Relaxed structures: In0.125Ga0.875As0.125Sb0.875/In0.375Al0.625Sb on GaSb(001)

Each layer is strained to the substrate's lattice, and an alloy is one quasirandom cell.

A superlattice of the two layers (Al15As3Ga21In12Sb45), relaxed in r2SCAN:
96
Lattice="8.6394 0 0 0 8.6394 0 0 0 37.7507" pbc="T T T"
Ga 0.004 4.357 0.714
Ga 4.315 4.36 0.756
In 0.098 8.6 0.798
Ga 4.226 8.598 0.816
Sb 2.149 4.334 2.259
Sb 6.491 4.343 2.267
As 2.247 8.628 2.329
Sb 6.401 8.62 2.335
Ga 2.173 2.078 3.733
Ga 2.179 6.564 3.718
Ga 6.479 2.174 3.804
Ga 6.472 6.467 3.835
Sb 0.019 2.139 5.327
Sb 4.308 2.155 5.305
Sb 0.043 6.5 5.277
Sb 4.284 6.483 5.294
Ga 4.282 4.33 6.8
Ga 0.04 4.356 6.829
Ga 4.299 8.627 6.826
Ga 0.02 8.601 6.864
Sb 6.45 4.421 8.298
Sb 6.458 8.534 8.327
Sb 2.192 4.338 8.387
Sb 2.178 8.623 8.409
Ga 2.185 2.174 9.886
In 6.459 2.159 9.908
Ga 2.26 6.467 9.968
Ga 6.35 6.478 9.976
Sb 8.637 6.415 11.379
Sb 4.216 2.137 11.533
Sb 0.105 2.229 11.465
As 4.289 6.5 11.452
Ga 4.295 4.433 12.874
Ga 0.02 4.348 12.987
Ga 4.217 8.529 12.99
In 0.111 8.615 13.079
Sb 6.44 4.335 14.432
Sb 2.199 4.356 14.472
Sb 6.373 8.623 14.539
As 2.283 8.604 14.571
Ga 2.23 2.087 15.929
Ga 6.422 2.186 15.999
Ga 6.449 6.452 16.013
Ga 2.205 6.552 15.966
Sb 0.021 2.212 17.432
Sb 0.018 6.429 17.441
Sb 4.307 2.157 17.591
Sb 4.314 6.476 17.555
Al 0.025 4.333 19.048
Al 4.301 4.339 19.111
Al 4.326 8.614 19.119
In 8.635 8.631 19.138
Sb 2.148 4.4 20.649
Sb 6.497 4.399 20.607
Sb 2.261 8.558 20.758
Sb 6.381 8.56 20.764
In 2.194 2.193 22.346
In 6.449 2.205 22.337
Al 2.187 6.444 22.342
Al 6.456 6.433 22.329
Sb 8.638 6.468 23.844
Sb 4.324 6.372 23.938
Sb -0.001 2.158 24.015
Sb 4.324 2.257 24.115
In 0.001 4.361 25.677
Al 4.321 4.361 25.674
In 4.322 8.592 25.659
In 8.638 8.586 25.667
Sb 2.255 4.335 27.324
Sb 6.386 4.335 27.322
Sb 2.162 8.629 27.417
Sb 6.479 8.629 27.417
Al 2.188 2.191 28.909
Al 6.452 2.19 28.905
Al 2.188 6.452 28.912
Al 6.452 6.454 28.908
Sb 8.636 2.261 30.427
Sb 8.636 6.378 30.395
Sb 4.322 2.158 30.52
Sb 4.323 6.482 30.487
In 0 8.62 32.047
Al 4.328 4.342 32.051
Al 8.629 4.342 32.074
Al 4.319 8.617 32.064
Sb 2.175 4.405 33.585
Sb 6.461 4.402 33.63
Sb 2.242 8.561 33.693
Sb 6.395 8.559 33.694
In 2.2 2.201 35.282
In 6.431 2.173 35.315
Al 2.182 6.444 35.278
Al 6.448 6.468 35.31
Sb 0.011 6.41 36.804
Sb 4.296 6.487 36.917
Sb 0.011 2.232 36.959
Sb 4.299 2.15 37.092
